Relaxed structures from a DFT study of the reaction C2H5O* → C2H4 + O* + H* at a full inhibitor layer of ethanol (bound by EtOH + OH* → C2H5O* + H2O; 4.7 per nm²) on amorphous Ta2O5 with 4.7 OH per nm²

They can include metastable forms and reference structures, such as a clean host or a free molecule. Learned potentials proposed many of the starting structures, and made any amorphous part.

A slab (C12H36O66Ta24), relaxed in r2SCAN+rVV10 with the first 49 atoms held:
138
Lattice="11.1278 0 0 -0.443 11.4116 0 0 0 30" pbc="T T F"
H 3.724 9.519 6
H 2.882 7.387 6.176
O 2.842 9.295 6.318
O 2.924 6.495 6.567
H 0.595 9.244 6.573
H 1.854 0.684 7.546
O 0.745 9.534 7.479
H 6.773 5.905 7.679
O 9.882 7.999 7.74
O 7.698 6.181 7.752
O 4.599 10.291 7.785
O 2.536 0.328 8.125
O 4.84 5.154 8.054
Ta 2.679 9.712 8.248
Ta 3.183 6.081 8.387
O 7.596 0.341 8.471
O 9.711 10.951 8.577
H 5.228 4.593 8.747
O 1.61 5.16 8.701
O 10.525 2.332 8.774
O 10.202 5.142 8.752
Ta 9.133 6.652 8.841
O 3.209 7.957 8.753
Ta 5.841 0.005 9.033
O 1.934 2.64 8.963
Ta 10.502 9.309 9.037
O 4.866 1.625 9.154
Ta 9.224 1.087 9.33
Ta 0.371 3.85 9.551
O 7.918 2.576 9.663
O 1.227 9.525 9.707
Ta 3.028 1.444 9.814
O 8.508 8.423 9.819
O 3.427 10.754 9.916
O -0.254 7.551 10.129
O 3.652 5.793 10.381
O 8.093 5.995 10.474
O 5.946 4.169 10.618
O 5.814 10.594 10.649
Ta 7.89 4.029 10.814
O 9.86 3.814 10.904
O 9.649 0.663 11.041
O 5.704 8.032 10.97
O 10.435 9.963 11.014
O 1.763 1.004 11.234
O 3.557 2.826 11.165
O 1.224 3.877 11.188
Ta 7.494 7.897 11.373
O 2.809 8.551 11.393
Ta 4.325 4.618 11.552
Ta 0.817 8.401 11.56
Ta 4.373 9.518 11.622
Ta -0.208 11.393 12.215
O 1.248 6.745 12.418
O -0.044 2.017 12.547
O 7.729 9.4 12.46
O 3.769 11.213 12.507
O 8.007 3.518 12.588
Ta 1.952 2.717 12.702
O 1.002 9.982 12.721
O 10.242 8.106 12.764
O 2.925 4.609 12.94
O 5.364 5.573 12.865
Ta 10.065 3.595 12.955
O 9.947 5.448 12.977
O 7.705 6.84 13.008
O 4.795 9.014 13.378
O 3.568 2.299 13.682
O 9.691 11.109 13.689
O 1.624 0.878 13.778
O 0.771 3.925 13.787
Ta 3.471 0.383 14.078
Ta 1.766 5.829 14.071
Ta 9.667 6.993 14.093
Ta 8.201 10.133 14.18
Ta 6.472 5.99 14.311
O 2.979 7.257 14.311
O 6.6 11.128 14.26
O 9.44 3.193 14.734
O 0.152 6.598 14.972
O 8.666 8.475 14.983
O 2.915 10.099 15.008
O 6.242 4.311 15.194
O 8.308 5.687 15.151
Ta 4.022 8.559 15.196
O 5.612 7.253 15.285
O 4.795 0.8 15.49
O 2.42 4.992 15.641
H 3.962 3.673 15.815
Ta 7.98 3.735 15.781
H 11.091 0.26 16.043
O 7.338 1.999 16.039
H 1.764 2.444 16.026
Ta 6.487 0.267 16.068
O 8.062 10.848 16.143
C 3.137 4.065 16.417
H 0.744 8.933 16.453
O 5.389 9.712 16.451
O 3.237 8.01 16.822
C 2.244 2.928 16.88
C 10.566 0.404 16.989
H 10.142 1.41 16.988
H 1.69 6.724 17.132
H 9.46 9.764 17.18
C 9.039 10.775 17.185
H 3.566 4.595 17.279
H 10.923 5.238 17.297
H 6.007 7.957 17.341
H 2.842 2.183 17.412
H 1.456 3.287 17.544
O 8.447 4.191 17.535
C 2.088 7.654 17.547
C 1.052 8.759 17.486
C 5.946 9.011 17.607
H 8.666 6.231 17.676
H 6.964 9.375 17.743
H 0.166 0.337 17.801
H 1.456 9.691 17.885
O 6.49 0.479 17.964
H 0.173 8.477 18.07
H 8.524 10.927 18.139
H 5.703 3.008 18.235
C 8.976 5.329 18.215
C 10.481 5.235 18.296
H 7.878 1.835 18.627
H 2.384 7.458 18.586
H 10.779 4.322 18.813
H 10.88 6.089 18.848
H 4.142 8.781 18.77
C 6.93 1.388 18.946
C 5.14 9.196 18.875
H 5.068 10.245 19.148
C 5.891 2.47 19.166
H 8.522 5.345 19.209
H 4.95 2.035 19.507
H 5.651 8.661 19.68
H 7.112 0.834 19.876
H 6.237 3.186 19.915

A slab (C10H32O66Ta24), relaxed in r2SCAN+rVV10 with the first 49 atoms held:
132
Lattice="11.1278 0 0 -0.443 11.4116 0 0 0 30" pbc="T T F"
H 3.724 9.519 6
H 2.882 7.387 6.176
O 2.842 9.295 6.318
O 2.924 6.495 6.567
H 0.595 9.244 6.573
H 1.854 0.684 7.546
O 0.745 9.534 7.479
H 6.773 5.905 7.679
O 9.882 7.999 7.74
O 7.698 6.181 7.752
O 4.599 10.291 7.785
O 2.536 0.328 8.125
O 4.84 5.154 8.054
Ta 2.679 9.712 8.248
Ta 3.183 6.081 8.387
O 7.596 0.341 8.471
O 9.711 10.951 8.577
H 5.228 4.593 8.747
O 1.61 5.16 8.701
O 10.525 2.332 8.774
O 10.202 5.142 8.752
Ta 9.133 6.652 8.841
O 3.209 7.957 8.753
Ta 5.841 0.005 9.033
O 1.934 2.64 8.963
Ta 10.502 9.309 9.037
O 4.866 1.625 9.154
Ta 9.224 1.087 9.33
Ta 0.371 3.85 9.551
O 7.918 2.576 9.663
O 1.227 9.525 9.707
Ta 3.028 1.444 9.814
O 8.508 8.423 9.819
O 3.427 10.754 9.916
O -0.254 7.551 10.129
O 3.652 5.793 10.381
O 8.093 5.995 10.474
O 5.946 4.169 10.618
O 5.814 10.594 10.649
Ta 7.89 4.029 10.814
O 9.86 3.814 10.904
O 9.649 0.663 11.041
O 5.704 8.032 10.97
O 10.435 9.963 11.014
O 1.763 1.004 11.234
O 3.557 2.826 11.165
O 1.224 3.877 11.188
Ta 7.494 7.897 11.373
O 2.809 8.551 11.393
Ta 4.316 4.608 11.539
Ta 0.832 8.414 11.539
Ta 4.372 9.526 11.629
Ta -0.228 11.397 12.224
O 1.219 6.743 12.396
O -0.061 2.023 12.538
O 7.717 9.38 12.477
O 3.747 11.21 12.504
O 7.989 3.525 12.593
Ta 1.934 2.714 12.697
O 10.228 8.145 12.7
O 0.993 9.987 12.722
O 2.929 4.591 12.93
O 5.319 5.608 12.861
Ta 10.037 3.576 13.002
O 9.898 5.439 13.048
O 7.716 6.822 13.041
O 4.779 9.02 13.379
O 3.537 2.27 13.686
O 9.643 11.126 13.682
O 1.574 0.872 13.779
O 0.768 3.936 13.771
Ta 1.774 5.823 14.045
Ta 9.734 7.054 14.049
Ta 3.416 0.352 14.073
O 3.037 7.205 14.213
Ta 8.173 10.129 14.205
Ta 6.419 6.013 14.283
O 6.531 11.038 14.281
O 9.47 3.174 14.76
O 0.201 6.687 14.946
O 8.709 8.479 14.985
O 2.83 10.044 14.974
O 6.278 4.404 15.235
Ta 3.957 8.536 15.184
O 8.373 5.823 15.324
O 5.598 7.273 15.274
O 4.701 0.728 15.51
O 2.408 5.013 15.624
Ta 7.948 3.595 15.847
O 7.246 1.876 15.962
H 1.59 2.497 16.049
H 3.841 3.615 15.984
Ta 6.397 0.185 16.092
H 10.994 0.215 16.122
H 8.35 6.158 16.233
O 7.986 10.772 16.174
C 2.991 4.079 16.497
O 5.279 9.645 16.484
H 0.655 8.926 16.595
O 3.132 7.927 16.757
C 1.982 3.028 16.919
C 10.469 0.325 17.073
H 10.045 1.33 17.114
H 1.574 6.676 17.158
H 9.375 9.677 17.213
C 8.948 10.685 17.232
H 1.137 3.481 17.442
H 3.376 4.62 17.372
H 5.797 7.878 17.416
O 8.375 4.048 17.475
H 2.46 2.303 17.583
C 2.03 7.584 17.562
C 1.028 8.719 17.6
C 5.785 8.939 17.66
H 6.817 9.258 17.809
H 0.07 0.228 17.881
O 6.411 0.426 17.973
H 1.486 9.63 17.99
H 0.186 8.447 18.24
H 8.414 10.815 18.178
H 5.62 2.948 18.277
H 7.807 1.798 18.602
H 2.401 7.356 18.569
H 3.919 8.918 18.736
C 6.876 1.338 18.949
C 4.958 9.186 18.903
C 5.834 2.407 19.201
H 5.012 10.223 19.219
H 4.907 1.966 19.571
H 5.349 8.552 19.703
H 7.089 0.778 19.868
H 6.205 3.126 19.935
